Relaxed structures from a DFT study of interstitial H in amorphous In-Ga oxide (In:Ga = 1:1)

They can include metastable forms and reference structures, such as a clean host or a free molecule. Learned potentials proposed many of the starting structures, and made any amorphous part.

A periodic cell (Ga36HIn36O108, charge -1), relaxed in r2SCAN:
181
Lattice="13.1634 0 0 0 13.1634 0 0 0 13.1634" pbc="T T T"
In 8.716 6.729 0.15
O 11.769 10.671 0.288
O 11.81 3.119 0.371
In 0.704 10.132 0.428
Ga 8.594 12.158 0.476
Ga 2.132 0.413 0.633
O 7.545 5.084 0.691
O 2.597 9.207 0.7
O 6.746 12.559 0.747
O 10.361 5.5 0.872
O 10.356 8.117 0.886
O 10.206 0.062 1.031
O 3.893 0.749 1.189
O 6.14 2.682 1.164
O 1.514 11.986 1.153
O 1.169 1.869 1.255
O 9.353 2.796 1.358
Ga 5.497 5.448 1.503
Ga 4.414 2.446 1.726
O 3.959 4.273 1.743
In 2.741 7.346 1.69
Ga 5.955 8.575 1.682
In 4.88 12.007 1.703
Ga 10.865 3.783 1.915
O 4.812 7.16 1.931
O 7.621 7.711 1.915
O 9.168 11.076 1.867
Ga 11.134 6.738 2.157
In 11.305 11.523 2.235
Ga 9.762 1.084 2.506
In 9.107 9.183 2.495
O 0.186 10.16 2.535
O 5.822 10.234 2.456
In 7.641 3.376 2.639
O 1.798 5.701 2.562
O 7.994 1.252 2.849
O 11.827 5.072 2.88
O 6.532 5.209 3.049
O 12.809 12.738 2.951
In 0.183 1.583 3.096
O 11.213 2.227 3.084
Ga 1.261 11.763 3.085
Ga 2.712 4.141 3.186
O 12.64 7.427 3.21
O 3.237 11.47 3.164
O 9.78 7.341 3.406
O 3.854 2.36 3.483
Ga 8.002 6.318 3.478
O 2.377 8.412 3.517
Ga 0.274 5.654 3.558
O 1.001 3.488 3.729
O 9.119 4.756 3.713
Ga 0.581 8.899 3.826
O 5.557 12.72 3.753
O 10.707 10.069 3.878
O 10.229 12.951 3.899
O 7.821 9.615 4.164
Ga 6.358 10.881 4.197
O 1.748 0.297 4.256
Ga 3.199 9.942 4.287
In 3.776 0.364 4.502
O 6.604 2.825 4.538
In 7.19 0.742 4.663
O 3.605 4.649 4.72
O 1.439 10.55 4.79
Ga 4.891 3.336 5.032
In 10.951 8.275 5.026
O 4.903 10.045 5.069
In 10.848 1.425 5.155
O 12.846 1.533 5.245
O 7.532 7.064 5.153
In 9.565 11.383 5.168
O 7.567 11.913 5.247
Ga 9.941 4.943 5.417
O 0.806 5.587 5.378
O 12.969 8.567 5.636
O 8.944 1.804 5.673
In 0.334 3.484 5.812
Ga 7.954 8.768 5.777
O 4.446 1.77 5.941
O 11.186 3.601 5.921
O 11.036 6.395 5.913
H 3.07 8.864 5.966
Ga 1.102 0.425 6.06
In 3.006 5.81 6.302
O 4.841 6.884 6.303
Ga 4.707 8.71 6.442
O 9.613 9.416 6.371
O 5.711 4.389 6.521
O 8.43 4.971 6.5
Ga 6.678 6.044 6.482
O 13.072 12.321 6.597
In 7.466 3.159 6.73
In 0.454 10.319 6.658
O 6.992 1.023 6.808
O 2.858 12.822 6.819
O 10.138 12.788 6.849
O 1.495 2.088 6.923
In 12.925 6.58 6.972
O 6.623 9.03 6.96
Ga 8.882 0.873 7.463
O 1.785 6.891 7.638
In 3.401 1.664 7.699
O 3.174 4.28 7.823
O 13.097 4.404 7.79
O 5.55 11.623 8.014
In 11.189 3.453 8.076
Ga 6.283 0.088 8.199
O 9.25 2.6 8.179
O 4.357 9.361 8.182
O 12 10.315 8.168
In 3.379 11.258 8.169
In 11.802 12.553 8.233
O 6.611 6.296 8.346
O 1.562 10.193 8.396
Ga 6.532 10.104 8.471
O 11.778 1.532 8.668
In 5.053 4.906 8.656
O 12.264 7.503 8.715
In 10.091 9.772 8.793
O 5.068 1.211 8.937
O 6.792 3.433 8.872
O 7.919 0.359 9.039
O 9.433 7.8 9.024
In 1.398 3.632 9.108
O 8.209 10.576 9.061
O 10.427 4.976 9.29
Ga 2.151 6.689 9.41
O 2.489 1.932 9.568
Ga 10.84 6.75 9.586
O 4.017 6.687 9.71
In 0.112 9.329 9.737
O 0.253 12.91 9.694
Ga 4.482 8.451 9.799
O 10.493 11.883 9.826
In 8.661 3.73 9.9
In 7.679 7.162 9.914
O 6.311 8.835 9.94
Ga 5.799 2.425 10.135
O 3.3 12.179 10.062
Ga 12.582 1.301 10.33
O 4.585 3.801 10.416
O 1.875 5.173 10.397
In 8.482 12.233 10.505
O 1.202 7.762 10.563
O 0.101 2.917 10.784
Ga 1.591 12.256 10.757
O 11.385 9.448 10.868
O 3.616 9.505 10.929
O 6.334 11.608 10.878
O 7.877 5.373 10.992
Ga 3.166 1.813 11.251
Ga 4.702 12.291 11.299
O 10.039 3.257 11.388
O 0.624 10.829 11.431
O 7.028 2.81 11.534
O 10.897 6.789 11.475
O 4.911 1.041 11.558
In 11.62 11.557 11.591
O 11.716 0.516 11.756
In 3.488 5.017 11.813
O 8.124 8.005 11.839
In 7.071 9.799 11.787
O 1.999 0.491 11.95
In 11.222 4.788 12.13
O 8.533 0.491 12.201
Ga 0.892 6.83 12.169
O 8.794 10.957 12.189
Ga 6.823 4.519 12.264
O 2.75 3.137 12.456
Ga 11.338 8.445 12.456
O 0.036 5.246 12.562
In 10.272 1.692 12.747
Ga 3.877 9.689 12.681
O 5.281 5.376 12.761
In 0.668 3.23 12.85
O 2.546 6.531 12.904
O 4.123 11.536 12.891
In 6.68 1.229 12.953
O 13.08 8.156 13.044
O 5.61 9.076 13.092

A periodic cell (Ga36HIn36O108, charge -1), relaxed in HSE06:
181
Lattice="13.1634 0 0 0 13.1634 0 0 0 13.1634" pbc="T T T"
In 8.69 6.772 0.174
O 11.81 10.753 0.306
O 11.786 3.134 0.361
In 0.701 10.129 0.438
Ga 8.576 12.171 0.485
Ga 2.118 0.418 0.638
O 7.503 5.141 0.638
O 2.585 9.184 0.663
O 6.744 12.608 0.772
O 10.332 5.526 0.871
O 10.362 8.128 0.863
O 10.179 0.091 1.031
O 3.872 0.762 1.216
O 1.124 1.859 1.231
O 6.159 2.666 1.204
O 1.535 11.977 1.153
O 9.344 2.818 1.384
Ga 5.52 5.442 1.483
In 2.758 7.343 1.683
Ga 5.957 8.586 1.675
In 4.876 12.024 1.7
Ga 4.437 2.443 1.763
O 3.981 4.263 1.776
Ga 10.862 3.794 1.915
O 4.827 7.156 1.907
O 7.63 7.74 1.906
O 9.188 11.085 1.854
Ga 11.132 6.755 2.148
In 11.307 11.55 2.238
O 5.794 10.248 2.436
Ga 9.769 1.098 2.512
In 9.106 9.209 2.506
O 0.197 10.165 2.538
O 1.82 5.717 2.593
In 7.642 3.367 2.689
O 11.847 5.088 2.834
O 8.021 1.279 2.909
O 12.828 12.747 2.938
O 6.573 5.21 3.024
In 0.194 1.583 3.1
O 11.228 2.24 3.076
Ga 1.267 11.757 3.08
Ga 2.725 4.157 3.207
O 12.646 7.435 3.195
O 3.235 11.482 3.175
O 9.785 7.363 3.392
O 3.873 2.353 3.51
Ga 8.02 6.323 3.488
O 2.379 8.43 3.491
Ga 0.274 5.675 3.55
O 1.026 3.468 3.73
O 9.133 4.769 3.734
Ga 0.584 8.904 3.824
O 5.553 12.725 3.762
O 10.698 10.09 3.868
O 10.259 12.975 3.911
O 7.76 9.572 4.122
Ga 6.35 10.876 4.175
O 1.752 0.289 4.279
Ga 3.196 9.945 4.287
In 3.774 0.375 4.478
O 6.594 2.81 4.579
In 7.19 0.728 4.684
O 3.594 4.625 4.762
O 1.44 10.542 4.799
In 10.94 8.294 5.027
In 10.848 1.482 5.13
Ga 4.875 3.308 5.082
O 4.901 10.048 5.058
O 7.557 7.049 5.167
In 9.599 11.408 5.185
O 7.596 11.896 5.19
O 12.842 1.54 5.251
Ga 9.937 4.955 5.441
O 0.78 5.572 5.368
O 12.95 8.586 5.621
O 8.957 1.783 5.703
Ga 7.945 8.776 5.749
In 0.371 3.473 5.811
O 11.185 3.612 5.926
O 11.033 6.413 5.906
H 3.076 8.846 5.936
O 4.423 1.731 5.966
Ga 1.089 0.412 6.065
In 3.023 5.835 6.31
O 4.856 6.888 6.277
O 9.599 9.421 6.313
Ga 4.724 8.713 6.426
O 5.712 4.377 6.54
O 8.42 4.946 6.505
Ga 6.682 6.03 6.482
O 13.066 12.31 6.616
In 7.464 3.139 6.745
In 0.449 10.315 6.66
O 7.003 0.998 6.819
O 1.52 2.067 6.914
O 10.128 12.747 6.883
O 2.833 12.774 6.872
In 12.919 6.567 6.957
O 6.631 9.047 6.951
Ga 8.897 0.859 7.474
O 1.767 6.896 7.617
In 3.39 1.548 7.72
O 3.165 4.354 7.838
O 13.111 4.367 7.78
O 5.563 11.606 8.042
In 11.201 3.427 8.065
Ga 6.299 0.071 8.219
O 9.26 2.583 8.191
O 4.335 9.345 8.159
O 11.991 10.303 8.191
In 3.378 11.22 8.193
In 11.793 12.534 8.245
O 6.605 6.298 8.338
O 1.547 10.177 8.392
Ga 6.572 10.106 8.467
O 11.769 1.51 8.666
In 5.053 4.914 8.654
O 12.27 7.474 8.703
O 5.084 1.196 8.948
O 6.8 3.419 8.869
In 10.12 9.775 8.915
O 7.938 0.328 9.04
O 9.447 7.805 9.036
In 1.429 3.639 9.096
O 8.232 10.561 9.101
O 10.421 4.956 9.243
Ga 2.151 6.686 9.386
O 2.516 1.948 9.565
Ga 10.843 6.718 9.551
O 4.008 6.704 9.686
In 0.119 9.319 9.737
O 0.235 12.899 9.718
Ga 4.487 8.455 9.779
In 8.668 3.734 9.882
In 7.684 7.167 9.891
O 6.316 8.834 9.916
O 10.504 11.876 9.872
Ga 5.789 2.439 10.128
O 3.296 12.17 10.065
Ga 12.572 1.301 10.326
O 4.593 3.824 10.405
O 1.875 5.179 10.385
O 1.199 7.75 10.548
In 8.484 12.236 10.53
O 0.127 2.897 10.766
Ga 1.591 12.25 10.759
O 7.843 5.368 10.927
O 3.647 9.51 10.924
O 11.392 9.451 10.879
O 6.331 11.611 10.888
Ga 3.154 1.803 11.26
Ga 4.701 12.293 11.302
O 10.015 3.285 11.401
O 10.901 6.768 11.439
O 0.627 10.822 11.428
O 6.997 2.821 11.54
O 4.897 1.04 11.567
In 11.663 11.582 11.607
O 11.695 0.541 11.754
In 3.462 5.005 11.807
O 8.111 7.997 11.821
In 7.06 9.792 11.769
O 2.005 0.476 11.953
O 8.521 0.507 12.203
Ga 6.802 4.552 12.217
In 11.193 4.802 12.159
Ga 0.888 6.823 12.158
O 8.746 10.966 12.207
O 2.718 3.138 12.437
Ga 11.333 8.391 12.421
O 0.018 5.237 12.531
In 10.252 1.709 12.745
O 5.243 5.345 12.75
Ga 3.882 9.694 12.677
In 0.641 3.225 12.828
In 6.674 1.253 12.949
O 2.52 6.501 12.918
O 4.137 11.536 12.897
O 13.071 8.158 13.017
O 5.615 9.083 13.085

A periodic cell (Ga36HIn36O108, charge -1), relaxed in r2SCAN:
181
Lattice="13.1634 0 0 0 13.1634 0 0 0 13.1634" pbc="T T T"
In 8.674 6.766 0.118
O 11.785 10.699 0.31
O 11.775 3.161 0.422
In 0.71 10.13 0.474
Ga 8.525 12.179 0.5
Ga 2.119 0.432 0.636
O 7.499 5.117 0.641
O 2.612 9.207 0.728
O 6.662 12.564 0.742
O 10.298 5.513 0.872
O 10.328 8.132 0.861
O 10.173 0.06 1.062
O 3.887 0.752 1.177
O 6.117 2.688 1.186
O 1.468 12.019 1.156
O 1.154 1.878 1.277
O 9.309 2.797 1.399
Ga 5.513 5.419 1.48
In 2.748 7.329 1.693
Ga 5.91 8.568 1.686
In 4.833 12.001 1.681
Ga 4.393 2.437 1.755
O 3.939 4.259 1.765
O 7.578 7.718 1.821
O 4.808 7.118 1.921
O 9.047 11.097 1.876
Ga 10.806 3.797 1.969
Ga 11.098 6.751 2.123
In 11.221 11.519 2.232
In 9.016 9.181 2.467
O 5.587 10.184 2.517
Ga 9.749 1.063 2.553
O 1.764 5.712 2.556
O 0.273 10.147 2.588
In 7.61 3.3 2.694
O 7.961 1.178 2.845
O 11.802 5.099 2.868
O 6.548 5.166 3.034
O 12.75 12.723 2.972
In 0.134 1.576 3.102
O 11.178 2.235 3.121
O 3.205 11.544 3.121
Ga 1.221 11.798 3.091
Ga 2.671 4.148 3.182
O 12.611 7.45 3.213
O 9.708 7.277 3.354
O 3.856 2.317 3.51
Ga 8.02 6.254 3.463
Ga 0.239 5.675 3.556
O 2.434 8.374 3.585
O 0.969 3.489 3.717
O 9.124 4.675 3.728
O 10.628 9.94 3.663
Ga 0.623 8.887 3.889
O 5.559 12.621 3.879
O 10.204 12.956 3.942
O 7.552 9.401 4.054
Ga 3.205 9.998 4.12
Ga 6.325 10.818 4.223
O 1.737 0.294 4.258
In 3.782 0.342 4.604
O 6.596 2.75 4.557
In 7.279 0.6 4.688
O 3.588 4.635 4.704
In 10.978 8.228 4.92
O 1.512 10.497 4.869
Ga 4.878 3.318 4.99
O 7.526 6.982 5.147
In 10.828 1.397 5.226
O 12.834 1.53 5.249
O 4.734 9.959 5.166
O 7.723 11.742 5.199
In 9.825 11.323 5.282
Ga 9.936 4.904 5.431
O 0.79 5.589 5.369
O 12.975 8.513 5.644
O 8.906 1.806 5.687
Ga 7.975 8.71 5.684
H 11.629 10.967 5.704
In 0.289 3.504 5.803
O 11.039 6.356 5.869
O 4.471 1.808 5.976
O 11.173 3.564 5.956
Ga 1.127 0.497 6.065
O 4.771 6.904 6.211
O 9.614 9.274 6.219
In 2.977 5.771 6.292
O 5.689 4.394 6.491
O 8.427 4.902 6.524
Ga 6.728 5.963 6.464
Ga 4.945 8.663 6.491
In 0.187 10.421 6.595
In 7.41 3.095 6.689
O 6.988 0.911 6.811
O 2.95 12.877 6.753
O 1.515 2.161 6.893
O 0.087 12.473 6.899
O 10.183 12.927 6.941
In 12.908 6.612 6.964
O 6.718 9.063 6.97
Ga 8.844 0.884 7.535
O 1.783 6.886 7.616
In 3.403 1.747 7.707
O 3.174 4.266 7.832
O 13.079 4.43 7.797
O 4.136 9.263 8.028
O 5.527 11.552 8.011
In 11.181 3.466 8.109
In 3.291 11.241 8.068
Ga 6.234 0.04 8.223
O 9.247 2.593 8.219
O 6.563 6.335 8.289
O 1.48 10.194 8.268
O 11.963 10.388 8.312
In 11.784 12.626 8.339
Ga 6.66 10.169 8.473
In 5.043 4.906 8.653
O 12.257 7.52 8.725
O 11.835 1.602 8.769
O 6.758 3.423 8.835
O 5.036 1.192 8.934
O 7.844 0.391 9.101
In 1.354 3.639 9.118
O 9.433 7.837 9.057
In 10.151 9.801 9.09
O 8.285 10.655 9.083
O 10.393 4.993 9.292
Ga 2.147 6.701 9.39
O 2.433 1.926 9.565
Ga 10.836 6.754 9.588
O 4.017 6.698 9.681
Ga 4.45 8.481 9.694
In 0.16 9.361 9.72
O 6.281 8.883 9.841
In 8.636 3.732 9.897
In 7.648 7.18 9.862
O 0.133 12.871 9.917
O 10.483 11.972 9.964
O 3.27 12.161 9.993
Ga 5.785 2.41 10.116
Ga 12.573 1.36 10.45
O 4.549 3.773 10.4
O 1.86 5.191 10.382
O 1.209 7.775 10.556
In 8.463 12.294 10.575
O 6.299 11.62 10.841
Ga 1.615 12.245 10.789
O 0.109 2.974 10.854
O 7.795 5.379 10.916
O 3.627 9.507 10.883
O 11.409 9.496 10.916
Ga 3.143 1.847 11.244
Ga 4.658 12.289 11.254
O 9.996 3.291 11.423
O 4.88 1.04 11.538
O 6.999 2.812 11.52
O 10.888 6.811 11.479
O 0.695 10.788 11.474
In 11.741 11.653 11.632
In 3.453 5.018 11.798
O 8.057 8.016 11.781
In 7.008 9.812 11.774
O 11.714 0.605 11.888
O 2.022 0.493 11.954
Ga 6.788 4.533 12.223
In 11.2 4.81 12.166
Ga 0.883 6.852 12.167
O 8.702 10.967 12.216
O 8.483 0.522 12.265
O 2.723 3.15 12.468
Ga 11.34 8.464 12.472
O 0.017 5.282 12.592
Ga 3.843 9.68 12.647
O 5.235 5.347 12.745
In 10.217 1.737 12.81
O 4.069 11.533 12.847
In 0.646 3.274 12.917
O 2.537 6.546 12.897
In 6.604 1.242 12.954
O 13.078 8.17 13.059
O 5.573 9.096 13.096

A periodic cell (Ga36HIn36O108, charge -1), relaxed in HSE06:
181
Lattice="13.1634 0 0 0 13.1634 0 0 0 13.1634" pbc="T T T"
In 8.647 6.831 0.127
O 11.825 10.773 0.327
O 11.747 3.17 0.415
In 0.704 10.126 0.481
Ga 8.503 12.2 0.514
Ga 2.102 0.445 0.641
O 7.451 5.197 0.584
O 2.598 9.188 0.684
O 10.356 8.136 0.844
O 6.651 12.616 0.765
O 10.25 5.532 0.867
O 10.15 0.095 1.061
O 3.864 0.773 1.2
O 6.136 2.671 1.227
O 1.495 12.012 1.15
O 1.104 1.872 1.256
O 9.297 2.815 1.429
Ga 5.563 5.443 1.463
Ga 5.898 8.62 1.628
In 2.773 7.33 1.682
O 7.584 7.887 1.669
In 4.813 12.023 1.664
Ga 4.416 2.44 1.8
O 3.983 4.264 1.819
O 4.836 7.137 1.892
O 9.071 11.125 1.875
Ga 10.804 3.792 1.98
Ga 11.084 6.76 2.098
In 11.222 11.541 2.227
In 8.996 9.212 2.464
O 5.582 10.225 2.48
Ga 9.762 1.068 2.569
O 1.779 5.737 2.587
O 0.293 10.151 2.593
In 7.611 3.269 2.737
O 11.825 5.115 2.804
O 7.988 1.182 2.905
O 12.768 12.732 2.946
O 6.638 5.182 3.007
In 0.137 1.579 3.106
O 11.19 2.239 3.126
O 3.203 11.544 3.125
Ga 1.229 11.801 3.072
Ga 2.681 4.178 3.202
O 12.588 7.459 3.222
O 9.67 7.268 3.32
O 3.875 2.303 3.544
Ga 0.232 5.694 3.553
Ga 8.103 6.17 3.568
O 2.431 8.387 3.554
O 10.627 9.932 3.638
O 0.993 3.473 3.72
O 9.178 4.622 3.798
Ga 0.626 8.892 3.892
O 5.551 12.627 3.91
O 10.238 12.958 3.948
O 7.511 9.382 4.032
Ga 3.196 9.999 4.118
Ga 6.312 10.822 4.198
O 1.742 0.274 4.276
In 3.779 0.344 4.611
O 6.588 2.749 4.588
In 7.276 0.587 4.717
O 3.58 4.619 4.742
In 10.976 8.221 4.897
O 1.515 10.47 4.889
Ga 4.862 3.295 5.032
O 4.736 9.945 5.137
In 10.833 1.392 5.236
O 12.835 1.528 5.249
O 7.547 6.966 5.18
O 7.742 11.729 5.159
In 9.836 11.316 5.265
O 0.764 5.57 5.363
Ga 9.962 4.872 5.502
O 12.96 8.517 5.636
O 8.919 1.8 5.71
Ga 7.96 8.717 5.661
H 11.618 10.959 5.714
In 0.318 3.488 5.809
O 11.043 6.355 5.859
O 4.46 1.781 6.007
O 11.197 3.543 5.998
Ga 1.114 0.479 6.065
O 4.773 6.913 6.205
O 9.606 9.264 6.155
In 2.993 5.782 6.311
O 5.692 4.389 6.507
O 8.422 4.883 6.542
Ga 6.726 5.956 6.484
Ga 4.952 8.673 6.477
In 0.189 10.405 6.607
In 7.406 3.084 6.702
O 7.002 0.905 6.825
O 2.946 12.844 6.782
O 1.538 2.133 6.883
In 12.907 6.605 6.948
O 0.082 12.453 6.906
O 10.196 12.925 6.946
O 6.721 9.076 6.96
Ga 8.866 0.885 7.543
O 1.769 6.88 7.604
In 3.394 1.651 7.727
O 3.172 4.309 7.844
O 13.101 4.392 7.801
O 4.129 9.271 8.003
O 5.542 11.549 8.024
In 11.209 3.433 8.136
In 3.287 11.222 8.09
Ga 6.255 0.032 8.239
O 9.262 2.584 8.239
O 6.553 6.338 8.293
O 1.471 10.187 8.278
O 11.955 10.369 8.328
In 11.78 12.598 8.345
Ga 6.675 10.171 8.471
In 5.04 4.914 8.659
O 12.266 7.491 8.71
O 11.825 1.566 8.777
O 6.763 3.413 8.834
O 5.057 1.181 8.95
O 7.876 0.35 9.091
In 1.39 3.647 9.117
O 9.45 7.836 9.053
O 8.292 10.622 9.127
In 10.162 9.797 9.153
O 10.394 4.977 9.258
Ga 2.14 6.7 9.378
O 2.462 1.942 9.568
O 4.002 6.72 9.645
Ga 10.842 6.731 9.558
Ga 4.443 8.491 9.671
In 0.164 9.355 9.727
In 7.656 7.194 9.836
O 6.269 8.882 9.822
In 8.64 3.744 9.882
O 0.124 12.853 9.935
O 10.488 11.95 9.991
O 3.266 12.168 9.993
Ga 5.774 2.43 10.115
Ga 12.568 1.345 10.45
O 4.559 3.803 10.397
O 1.866 5.195 10.38
O 1.188 7.757 10.548
In 8.468 12.291 10.594
O 0.134 2.943 10.836
O 3.601 9.514 10.847
O 6.296 11.628 10.842
Ga 1.616 12.235 10.797
O 7.762 5.383 10.854
O 11.423 9.491 10.935
Ga 4.663 12.307 11.249
Ga 3.128 1.835 11.26
O 9.971 3.314 11.434
O 10.897 6.791 11.447
O 4.868 1.051 11.548
O 6.97 2.833 11.527
O 0.698 10.781 11.474
In 11.762 11.667 11.643
O 8.067 8.027 11.734
In 3.427 5.002 11.807
In 7.002 9.809 11.751
O 11.684 0.616 11.878
O 2.016 0.484 11.957
Ga 6.761 4.575 12.175
In 11.16 4.823 12.2
Ga 0.874 6.837 12.163
O 8.657 10.984 12.237
O 8.468 0.538 12.264
Ga 11.348 8.405 12.441
O 2.691 3.148 12.461
O 13.154 5.267 12.561
Ga 3.816 9.703 12.608
O 5.195 5.322 12.741
In 10.197 1.75 12.809
O 4.065 11.548 12.834
In 0.612 3.266 12.895
O 2.508 6.513 12.915
In 6.601 1.272 12.95
O 13.078 8.164 13.049
O 5.539 9.123 13.039
